Relaxed structures: Li2HfCl6

In a sheet of Li2HfCl6, one Cl atom in 24 was replaced by S, Se or Br. All runs used one cell of 36 atoms, in which the atoms and the in-plane lattice relaxed.

A sheet of Li2HfCl6, relaxed in HSE06:
36
Lattice="12.7556 0 0 -6.3778 11.0466 0 0 0 15.8054" pbc="T T F"
Cl 4.346 0 6.519
Cl 10.724 0 6.519
Cl 1.016 1.76 6.519
Cl 7.394 1.76 6.519
Cl -2.173 3.764 6.519
Cl 4.205 3.764 6.519
Cl 1.157 5.523 6.519
Cl 7.535 5.523 6.519
Cl -2.173 7.283 6.519
Cl 4.205 7.283 6.519
Cl -5.362 9.287 6.519
Cl 1.016 9.287 6.519
Hf 0 0 7.903
Hf 6.378 0 7.903
Li 3.189 1.841 7.903
Li 9.567 1.841 7.903
Li 0 3.682 7.903
Li 6.378 3.682 7.903
Hf -3.189 5.523 7.903
Hf 3.189 5.523 7.903
Li 0 7.364 7.903
Li 6.378 7.364 7.903
Li -3.189 9.206 7.903
Li 3.189 9.206 7.903
Cl 2.032 0 9.286
Cl 8.41 0 9.286
Cl -1.016 1.76 9.286
Cl 5.362 1.76 9.286
Cl 2.173 3.764 9.286
Cl 8.551 3.764 9.286
Cl -1.157 5.523 9.286
Cl 5.221 5.523 9.286
Cl -4.205 7.283 9.286
Cl 2.173 7.283 9.286
Cl -1.016 9.287 9.286
Cl 5.362 9.287 9.286

A sheet of Li2HfCl6, relaxed in PBEsol:
36
Lattice="12.5495 0 0 -6.2747 10.8682 0 0 0 15.8054" pbc="T T F"
Cl 4.26 0 6.515
Cl 10.535 0 6.515
Cl 1.007 1.745 6.515
Cl 7.282 1.745 6.515
Cl -2.13 3.689 6.515
Cl 4.145 3.689 6.515
Cl 1.123 5.434 6.515
Cl 7.397 5.434 6.515
Cl -2.13 7.179 6.515
Cl 4.145 7.179 6.515
Cl -5.267 9.123 6.515
Cl 1.007 9.123 6.515
Hf 0 0 7.903
Hf 6.275 0 7.903
Li 3.137 1.811 7.903
Li 9.412 1.811 7.903
Li 0 3.623 7.903
Li 6.275 3.623 7.903
Hf -3.137 5.434 7.903
Hf 3.137 5.434 7.903
Li 0 7.245 7.903
Li 6.275 7.245 7.903
Li -3.137 9.057 7.903
Li 3.137 9.057 7.903
Cl 2.015 0 9.29
Cl 8.29 0 9.29
Cl -1.007 1.745 9.29
Cl 5.267 1.745 9.29
Cl 2.13 3.689 9.29
Cl 8.405 3.689 9.29
Cl -1.123 5.434 9.29
Cl 5.152 5.434 9.29
Cl -4.145 7.179 9.29
Cl 2.13 7.179 9.29
Cl -1.007 9.123 9.29
Cl 5.267 9.123 9.29

A sheet of Li2HfCl6, relaxed in r2SCAN:
36
Lattice="12.692 0 0 -6.346 10.9916 0 0 0 15.8054" pbc="T T F"
Cl 4.318 0 6.514
Cl 10.664 0 6.514
Cl 1.014 1.757 6.514
Cl 7.36 1.757 6.514
Cl -2.159 3.739 6.514
Cl 4.187 3.739 6.514
Cl 1.145 5.496 6.514
Cl 7.491 5.496 6.514
Cl -2.159 7.253 6.514
Cl 4.187 7.253 6.514
Cl -5.332 9.235 6.514
Cl 1.014 9.235 6.514
Hf 0 0 7.903
Hf 6.346 0 7.903
Li 3.173 1.832 7.903
Li 9.519 1.832 7.903
Li 0 3.664 7.903
Li 6.346 3.664 7.903
Hf -3.173 5.496 7.903
Hf 3.173 5.496 7.903
Li 0 7.328 7.903
Li 6.346 7.328 7.903
Li -3.173 9.16 7.903
Li 3.173 9.16 7.903
Cl 2.028 0 9.291
Cl 8.374 0 9.291
Cl -1.014 1.757 9.291
Cl 5.332 1.757 9.291
Cl 2.159 3.739 9.291
Cl 8.505 3.739 9.291
Cl -1.145 5.496 9.291
Cl 5.201 5.496 9.291
Cl -4.187 7.253 9.291
Cl 2.159 7.253 9.291
Cl -1.014 9.235 9.291
Cl 5.332 9.235 9.291

A sheet of Li2HfCl6, relaxed in HSE12s:
36
Lattice="12.7273 0 0 -6.3636 11.0221 0 0 0 15.8054" pbc="T T F"
Cl 4.334 0 6.524
Cl 10.697 0 6.524
Cl 1.015 1.758 6.524
Cl 7.379 1.758 6.524
Cl -2.167 3.753 6.524
Cl 4.197 3.753 6.524
Cl 1.152 5.511 6.524
Cl 7.516 5.511 6.524
Cl -2.167 7.269 6.524
Cl 4.197 7.269 6.524
Cl -5.349 9.264 6.524
Cl 1.015 9.264 6.524
Hf 0 0 7.903
Hf 6.364 0 7.903
Li 3.182 1.837 7.903
Li 9.545 1.837 7.903
Li 0 3.674 7.903
Li 6.364 3.674 7.903
Hf -3.182 5.511 7.903
Hf 3.182 5.511 7.903
Li 0 7.348 7.903
Li 6.364 7.348 7.903
Li -3.182 9.185 7.903
Li 3.182 9.185 7.903
Cl 2.03 0 9.281
Cl 8.393 0 9.281
Cl -1.015 1.758 9.281
Cl 5.349 1.758 9.281
Cl 2.167 3.753 9.281
Cl 8.531 3.753 9.281
Cl -1.152 5.511 9.281
Cl 5.212 5.511 9.281
Cl -4.197 7.269 9.281
Cl 2.167 7.269 9.281
Cl -1.015 9.264 9.281
Cl 5.349 9.264 9.281

S substituting for Cl in a sheet of Li2HfCl6, 1 in 24, spin-polarized, relaxed in HSE06:
36
Lattice="12.7436 0.0385 0 -6.3384 11.0555 0 0 0 15.8054" pbc="T T F"
Cl 10.706 0.033 6.513
Cl 1.008 1.746 6.483
Cl 7.371 1.794 6.524
Cl 10.58 3.798 6.493
Cl 7.56 5.561 6.516
Cl -2.132 7.28 6.524
Cl 4.239 7.343 6.546
Cl -5.325 9.288 6.513
Cl 1.036 9.327 6.516
Cl -2.001 11.061 6.493
Cl 4.196 3.785 6.583
Cl 1.18 5.527 6.583
Li 3.139 1.813 7.782
Li 0 3.625 7.782
Hf 6.358 0.027 7.902
Li 9.553 1.872 7.892
Li 6.382 3.719 7.915
Hf -3.156 5.52 7.902
Li 0.03 7.386 7.915
Li 6.387 7.4 7.872
Li -3.155 9.209 7.892
Li 3.215 9.231 7.872
Hf 6.397 11.08 7.899
Hf 3.214 5.566 7.977
Cl 2.033 0.012 9.26
Cl 8.384 0.039 9.284
Cl -1.007 1.767 9.26
Cl 5.308 1.779 9.275
Cl 8.566 3.794 9.278
Cl -1.114 5.486 9.275
Cl 5.288 5.569 9.3
Cl -4.158 7.281 9.284
Cl 2.179 7.364 9.3
Cl -0.997 9.315 9.278
Cl 5.393 9.341 9.294
S 2.231 3.864 9.519

S substituting for Cl in a sheet of Li2HfCl6, 1 in 24, spin-polarized, relaxed in PBEsol:
36
Lattice="12.509 0.0551 0 -6.2068 10.8606 0 0 0 15.8054" pbc="T T F"
Cl 0.989 1.713 6.453
Cl 7.244 1.788 6.53
Cl 4.147 3.72 6.544
Cl 10.402 3.731 6.492
Cl 1.148 5.451 6.544
Cl 7.416 5.475 6.523
Cl -2.073 7.168 6.53
Cl 4.183 7.245 6.54
Cl 1.034 9.16 6.523
Cl 7.307 9.154 6.513
Cl -1.97 10.874 6.492
Cl 4.274 10.905 6.513
Li 3.071 1.812 7.793
Li 0.034 3.566 7.793
Hf 6.231 0.039 7.911
Li 9.382 1.853 7.899
Li 6.271 3.667 7.917
Hf -3.081 5.416 7.911
Li 0.04 7.264 7.917
Li 6.279 7.285 7.886
Li -3.086 9.051 7.899
Li 3.169 9.081 7.886
Hf 6.293 10.9 7.893
Hf 3.157 5.467 7.952
Cl 2.012 0.023 9.263
Cl 8.238 0.054 9.302
Cl -0.986 1.755 9.263
Cl 5.181 1.787 9.28
Cl 8.414 3.727 9.296
Cl -1.043 5.38 9.28
Cl 5.203 5.469 9.304
Cl -4.073 7.161 9.302
Cl 2.135 7.24 9.304
Cl -0.979 9.151 9.296
Cl 5.298 9.177 9.301
S 2.179 3.774 9.455

S substituting for Cl in a sheet of Li2HfCl6, 1 in 24, spin-polarized, relaxed in r2SCAN:
36
Lattice="12.6709 0.0413 0 -6.2997 10.994 0 0 0 15.8054" pbc="T T F"
Cl 1.003 1.738 6.472
Cl 7.332 1.793 6.522
Cl 10.525 3.773 6.49
Cl 7.513 5.53 6.515
Cl -2.114 7.247 6.522
Cl 4.22 7.309 6.537
Cl 1.033 9.271 6.515
Cl 7.383 9.268 6.507
Cl -1.995 11.002 6.49
Cl 4.335 11.027 6.507
Cl 4.182 3.762 6.566
Cl 1.167 5.503 6.566
Li 3.119 1.813 7.789
Li 0.01 3.607 7.789
Hf 6.319 0.03 7.905
Li 9.499 1.864 7.893
Li 6.346 3.699 7.915
Hf -3.134 5.487 7.905
Li 0.03 7.346 7.915
Li 6.351 7.363 7.876
Li -3.136 9.158 7.893
Li 3.201 9.182 7.876
Hf 6.362 11.02 7.896
Hf 3.195 5.534 7.97
Cl 2.027 0.011 9.265
Cl 8.342 0.043 9.293
Cl -1.004 1.76 9.265
Cl 5.269 1.784 9.281
Cl 8.52 3.77 9.289
Cl -1.09 5.455 9.281
Cl 5.263 5.538 9.305
Cl -4.133 7.246 9.293
Cl 2.165 7.327 9.305
Cl -0.995 9.263 9.289
Cl 5.359 9.283 9.297
S 2.212 3.832 9.499

S substituting for Cl in a sheet of Li2HfCl6, 1 in 24, spin-polarized, relaxed in HSE12s:
36
Lattice="12.7157 0.0379 0 -6.3251 11.031 0 0 0 15.8054" pbc="T T F"
Cl 10.681 0.033 6.516
Cl 1.008 1.745 6.486
Cl 7.356 1.79 6.527
Cl 10.554 3.787 6.495
Cl 7.538 5.548 6.519
Cl -2.128 7.266 6.527
Cl -5.312 9.266 6.516
Cl 1.036 9.302 6.519
Cl -1.997 11.033 6.495
Cl 4.186 3.774 6.593
Cl 1.175 5.513 6.593
Cl 4.229 7.325 6.554
Li 3.139 1.804 7.78
Li -0.007 3.62 7.78
Hf 6.346 0.024 7.901
Li 9.532 1.868 7.891
Li 6.369 3.711 7.914
Hf -3.152 5.508 7.901
Li 0.029 7.371 7.914
Li 6.374 7.383 7.873
Li -3.148 9.189 7.891
Li 3.207 9.211 7.873
Hf 6.383 11.056 7.897
Hf 3.206 5.554 7.984
Cl 2.034 0.013 9.252
Cl 8.371 0.037 9.277
Cl -1.006 1.768 9.252
Cl 5.297 1.772 9.27
Cl 8.543 3.783 9.271
Cl -1.113 5.473 9.27
Cl 5.281 5.558 9.297
Cl -4.153 7.268 9.277
Cl 2.173 7.352 9.297
Cl -0.995 9.29 9.271
Cl 5.381 9.32 9.289
S 2.226 3.855 9.529

Se substituting for Cl in a sheet of Li2HfCl6, 1 in 24, spin-polarized, relaxed in HSE06:
36
Lattice="12.7536 0.0453 0 -6.3375 11.0676 0 0 0 15.8054" pbc="T T F"
Cl 1.011 1.751 6.485
Cl 7.371 1.802 6.516
Cl 10.591 3.81 6.485
Cl 7.571 5.574 6.501
Cl -2.125 7.285 6.516
Cl 1.041 9.344 6.501
Cl 7.427 9.345 6.498
Cl -1.996 11.077 6.485
Cl 4.379 11.104 6.498
Cl 4.191 3.796 6.607
Cl 1.192 5.527 6.607
Cl 4.243 7.349 6.555
Li 3.15 1.805 7.786
Li -0.012 3.63 7.786
Hf 6.364 0.028 7.891
Li 9.558 1.878 7.877
Li 6.388 3.73 7.908
Hf -3.158 5.526 7.891
Li 0.036 7.397 7.908
Li 6.399 7.416 7.861
Li -3.153 9.216 7.877
Li 3.223 9.25 7.861
Hf 6.407 11.097 7.889
Hf 3.224 5.585 8.004
Cl 11.735 1.806 9.249
Cl -4.304 11.066 9.249
Cl 8.393 0.045 9.269
Cl 5.319 1.776 9.274
Cl 8.574 3.806 9.266
Cl -1.122 5.494 9.274
Cl 5.32 5.597 9.295
Cl -4.158 7.291 9.269
Cl 2.188 7.406 9.295
Cl -0.99 9.328 9.266
Cl 5.404 9.36 9.285
Se 2.224 3.852 9.709

Se substituting for Cl in a sheet of Li2HfCl6, 1 in 24, spin-polarized, relaxed in PBEsol:
36
Lattice="12.5219 0.062 0 -6.2072 10.8752 0 0 0 15.8054" pbc="T T F"
Cl 0.992 1.719 6.457
Cl 7.245 1.798 6.523
Cl 10.414 3.743 6.483
Cl 7.43 5.491 6.51
Cl -2.066 7.174 6.523
Cl 1.04 9.18 6.51
Cl 7.316 9.174 6.5
Cl -1.965 10.89 6.483
Cl 4.287 10.923 6.5
Cl 4.141 3.732 6.566
Cl 1.161 5.453 6.566
Cl 4.188 7.253 6.551
Li 3.084 1.804 7.787
Li 0.02 3.573 7.787
Hf 6.239 0.041 7.901
Li 9.388 1.858 7.882
Li 6.28 3.681 7.911
Hf -3.084 5.424 7.901
Li 0.048 7.279 7.911
Li 6.295 7.303 7.879
Li -3.085 9.06 7.882
Li 3.177 9.103 7.879
Hf 6.304 10.919 7.885
Hf 3.168 5.487 7.977
Cl 2.013 0.01 9.253
Cl 8.248 0.06 9.288
Cl -0.997 1.748 9.253
Cl 5.19 1.785 9.278
Cl 8.424 3.741 9.284
Cl -1.049 5.387 9.278
Cl 5.235 5.498 9.299
Cl -4.072 7.173 9.288
Cl 2.144 7.283 9.299
Cl -0.972 9.166 9.284
Cl 5.31 9.198 9.293
Se 2.17 3.759 9.647

Se substituting for Cl in a sheet of Li2HfCl6, 1 in 24, spin-polarized, relaxed in r2SCAN:
36
Lattice="12.6839 0.047 0 -6.3013 11.0081 0 0 0 15.8054" pbc="T T F"
Cl 1.006 1.742 6.474
Cl 7.335 1.799 6.514
Cl 10.532 3.784 6.48
Cl 7.523 5.546 6.501
Cl -2.109 7.252 6.514
Cl 4.224 7.316 6.544
Cl 1.042 9.288 6.501
Cl 7.391 9.286 6.494
Cl -1.989 11.013 6.48
Cl 4.346 11.044 6.494
Cl 4.177 3.773 6.593
Cl 1.179 5.503 6.593
Li 3.132 1.805 7.793
Li -0.003 3.615 7.793
Hf 6.329 0.029 7.894
Li 9.506 1.869 7.877
Li 6.357 3.714 7.91
Hf -3.139 5.495 7.894
Li 0.038 7.362 7.91
Li 6.365 7.38 7.863
Li -3.134 9.167 7.877
Li 3.209 9.203 7.863
Hf 6.372 11.037 7.886
Hf 3.206 5.554 7.998
Cl 8.352 0.048 9.279
Cl 5.28 1.778 9.279
Cl 11.668 1.802 9.254
Cl 8.524 3.783 9.276
Cl -1.1 5.461 9.279
Cl 5.295 5.569 9.3
Cl -4.134 7.257 9.279
Cl 2.176 7.371 9.3
Cl -0.986 9.274 9.276
Cl 5.371 9.303 9.289
Cl -4.273 11.006 9.254
Se 2.205 3.82 9.692

Se substituting for Cl in a sheet of Li2HfCl6, 1 in 24, spin-polarized, relaxed in HSE12s:
36
Lattice="12.7279 0.0437 0 -6.3262 11.0445 0 0 0 15.8054" pbc="T T F"
Cl 1.011 1.751 6.489
Cl 7.358 1.799 6.519
Cl 10.569 3.799 6.488
Cl 7.552 5.561 6.505
Cl -2.121 7.271 6.519
Cl 1.04 9.32 6.505
Cl 7.412 9.322 6.502
Cl -1.995 11.053 6.488
Cl 4.367 11.08 6.502
Cl 4.181 3.785 6.617
Cl 1.187 5.513 6.617
Cl 4.233 7.332 6.56
Li 3.147 1.796 7.784
Li -0.018 3.623 7.784
Hf 6.353 0.026 7.89
Li 9.538 1.872 7.876
Li 6.375 3.72 7.908
Hf -3.154 5.515 7.89
Li 0.035 7.381 7.908
Li 6.386 7.4 7.861
Li -3.148 9.196 7.876
Li 3.215 9.23 7.861
Hf 6.393 11.073 7.887
Hf 3.218 5.573 8.011
Cl 11.71 1.804 9.242
Cl -4.293 11.043 9.242
Cl 8.38 0.043 9.263
Cl 5.308 1.771 9.269
Cl 8.554 3.795 9.26
Cl -1.12 5.483 9.269
Cl 5.313 5.587 9.293
Cl -4.152 7.279 9.263
Cl 2.182 7.395 9.293
Cl -0.991 9.305 9.26
Cl 5.391 9.338 9.279
Se 2.218 3.841 9.716

Br substituting for Cl in a sheet of Li2HfCl6, 1 in 24, relaxed in HSE06:
36
Lattice="12.7827 0.0035 0 -6.3883 11.0719 0 0 0 15.8054" pbc="T T F"
Cl 4.357 0.002 6.511
Cl 10.754 0.003 6.497
Cl 1.024 1.773 6.535
Cl 7.404 1.764 6.504
Cl -2.177 3.774 6.511
Cl 7.552 5.538 6.501
Cl -2.174 7.294 6.504
Cl 4.213 7.297 6.519
Cl -5.374 9.315 6.497
Cl 1.02 9.31 6.501
Cl 4.197 3.774 6.566
Cl 1.17 5.522 6.566
Li 3.21 1.815 7.91
Li 9.583 1.845 7.882
Li -0.033 3.687 7.91
Li 6.392 3.694 7.903
Hf 9.581 5.542 7.886
Hf 3.21 5.56 7.941
Li 0.003 7.383 7.903
Li 6.398 7.392 7.882
Li -3.193 9.222 7.882
Li 3.203 9.237 7.882
Hf 0.009 11.069 7.886
Hf 6.393 11.073 7.89
Cl 8.433 0.001 9.263
Cl 5.391 1.749 9.283
Cl 11.746 1.749 9.275
Cl 8.565 3.779 9.267
Cl -1.181 5.543 9.283
Cl 5.267 5.574 9.284
Cl -4.215 7.304 9.263
Cl 2.193 7.349 9.284
Cl -1.01 9.307 9.267
Cl 5.377 9.312 9.268
Cl -4.358 11.046 9.275
Br 2.171 3.76 9.52

Br substituting for Cl in a sheet of Li2HfCl6, 1 in 24, relaxed in PBEsol:
36
Lattice="12.5755 0.0034 0 -6.2847 10.8924 0 0 0 15.8054" pbc="T T F"
Cl 4.271 0 6.506
Cl 10.564 0.004 6.495
Cl 7.291 1.75 6.502
Cl 1.015 1.758 6.53
Cl -2.135 3.699 6.506
Cl 7.414 5.448 6.499
Cl -2.13 7.189 6.502
Cl 4.152 7.192 6.516
Cl 1.012 9.145 6.499
Cl -5.279 9.151 6.495
Cl 4.137 3.699 6.557
Cl 1.136 5.432 6.557
Li 3.156 1.787 7.908
Li 9.427 1.817 7.883
Li -0.031 3.627 7.908
Li 6.288 3.634 7.902
Hf 3.157 5.468 7.938
Hf 9.427 5.452 7.887
Li 0.004 7.262 7.902
Li 6.296 7.273 7.883
Li -3.14 9.073 7.883
Li 3.151 9.089 7.883
Hf 0.008 10.89 7.887
Hf 6.289 10.893 7.891
Cl 8.311 0.002 9.269
Cl 5.294 1.736 9.286
Cl 11.548 1.735 9.28
Cl 8.421 3.703 9.273
Cl -1.143 5.453 9.286
Cl 5.197 5.481 9.287
Cl -4.154 7.199 9.269
Cl 2.148 7.241 9.287
Cl -1.004 9.144 9.273
Cl 5.281 9.147 9.273
Cl -4.271 10.869 9.28
Br 2.127 3.683 9.518

Br substituting for Cl in a sheet of Li2HfCl6, 1 in 24, relaxed in r2SCAN:
36
Lattice="12.7205 0.0034 0 -6.3573 11.018 0 0 0 15.8054" pbc="T T F"
Cl 4.33 0.001 6.505
Cl 10.695 0.004 6.493
Cl 1.022 1.77 6.53
Cl 7.371 1.761 6.5
Cl -2.164 3.75 6.505
Cl 7.509 5.511 6.496
Cl -2.16 7.264 6.5
Cl 4.195 7.266 6.514
Cl -5.345 9.264 6.493
Cl 1.019 9.258 6.496
Cl 4.18 3.75 6.56
Cl 1.158 5.495 6.56
Li 3.194 1.806 7.908
Li 9.536 1.837 7.882
Li -0.033 3.669 7.908
Li 6.361 3.676 7.903
Hf 3.194 5.532 7.942
Hf 9.535 5.515 7.887
Li 0.003 7.346 7.903
Li 6.368 7.357 7.879
Li -3.177 9.177 7.882
Li 3.187 9.193 7.879
Hf 0.009 11.015 7.887
Hf 6.361 11.018 7.89
Cl 8.398 0.001 9.268
Cl 5.362 1.747 9.288
Cl 11.685 1.746 9.281
Cl 8.521 3.754 9.273
Cl -1.168 5.517 9.288
Cl 5.249 5.547 9.289
Cl -4.198 7.274 9.268
Cl 2.179 7.319 9.289
Cl -1.009 9.257 9.273
Cl 5.346 9.26 9.273
Cl -4.33 10.992 9.281
Br 2.157 3.736 9.525

Br substituting for Cl in a sheet of Li2HfCl6, 1 in 24, relaxed in HSE12s:
36
Lattice="12.7551 0.0031 0 -6.3748 11.0478 0 0 0 15.8054" pbc="T T F"
Cl 4.346 0.001 6.515
Cl 10.729 0.003 6.502
Cl 1.023 1.771 6.539
Cl 7.389 1.762 6.509
Cl -2.172 3.764 6.515
Cl 7.533 5.526 6.505
Cl -2.169 7.28 6.509
Cl 4.205 7.282 6.524
Cl -5.362 9.293 6.502
Cl 1.019 9.287 6.505
Cl 4.189 3.764 6.572
Cl 1.165 5.51 6.572
Li 3.203 1.809 7.908
Li 9.562 1.841 7.882
Li -0.035 3.679 7.908
Li 6.378 3.685 7.903
Hf 3.203 5.548 7.942
Hf 9.56 5.53 7.886
Li 0.003 7.366 7.903
Li 6.384 7.376 7.881
Li -3.187 9.201 7.882
Li 3.196 9.217 7.881
Hf 0.009 11.044 7.886
Hf 6.379 11.048 7.89
Cl 8.417 0.001 9.258
Cl 5.378 1.747 9.278
Cl 11.719 1.747 9.27
Cl 8.545 3.768 9.262
Cl -1.176 5.531 9.278
Cl 5.259 5.562 9.28
Cl -4.208 7.29 9.258
Cl 2.187 7.335 9.28
Cl -1.01 9.284 9.262
Cl 5.363 9.29 9.263
Cl -4.346 11.022 9.27
Br 2.165 3.75 9.517
